Relaxed point defects in RbHf2N3 (P-3m1)

Each is one defect in a periodic cell, named by the atoms that it adds and removes. Nearby atoms may have rearranged, and its site needn't be the most stable one. Unless it was free, the lattice is the bulk crystal's, which may come from another functional.

One N vacancy (Hf24N35Rb12), relaxed in r2SCAN:
71
Lattice="9.8123 5.6651 0 -19.6245 0 0 3.2708 5.6651 9.3594" pbc="T T T"
Rb -16.354 0 0
Rb -6.542 0 0
Rb -14.711 2.84 0.012
Rb -11.448 2.833 0
Rb -4.917 2.835 0.012
Rb -1.635 2.833 0
Rb -9.812 5.665 0.017
Rb 0.003 5.655 0.012
N -13.091 3.773 2.289
N -9.813 3.799 2.339
N -6.534 3.772 2.289
N -3.267 3.776 2.302
N 0 3.785 2.289
N 3.267 3.776 2.304
N -8.196 6.598 2.339
N -4.909 6.606 2.302
N -1.637 6.613 2.302
N 1.637 6.612 2.304
N 4.908 6.606 2.304
N 8.197 6.599 2.339
Hf 0 1.959 3.232
Hf -11.509 4.686 3.232
Hf -8.116 4.685 3.232
Hf -4.888 4.719 3.266
Hf -1.642 4.737 3.266
Hf 1.642 4.737 3.267
Hf 4.889 4.719 3.267
Hf -6.551 7.548 3.275
Hf -3.281 7.539 3.266
Hf 3.281 7.54 3.267
Hf 6.551 7.548 3.275
Hf 0 7.565 3.275
N -14.718 2.833 4.68
N -11.446 2.836 4.68
N -8.179 2.836 4.68
N -4.906 2.833 4.68
N -13.079 5.665 4.68
N -6.546 5.665 4.68
N -3.271 5.665 4.679
N 0 5.665 4.68
N 3.271 5.665 4.681
N -8.179 8.494 4.68
N 8.179 8.494 4.68
Hf -16.343 3.791 6.093
Hf -13.073 3.783 6.084
Hf -6.551 3.782 6.084
Hf -3.281 3.791 6.092
Hf 0 3.765 6.084
Hf -11.509 6.645 6.127
Hf -8.115 6.644 6.127
Hf -4.889 6.611 6.092
Hf -1.642 6.593 6.092
Hf 1.642 6.593 6.093
Hf 4.888 6.611 6.093
Hf 0 9.371 6.127
N -11.429 4.733 7.021
N -8.197 4.732 7.021
N -9.812 7.531 7.021
N -14.716 4.724 7.057
N -4.908 4.724 7.056
N -1.637 4.718 7.056
N 1.637 4.717 7.057
N 0 7.545 7.07
N -6.534 7.558 7.07
N -3.267 7.554 7.056
N 3.267 7.554 7.057
N 6.534 7.558 7.07
Rb -9.812 5.665 9.343
Rb -0.003 5.675 9.348
Rb -4.914 8.49 9.348
Rb 4.917 8.495 9.348
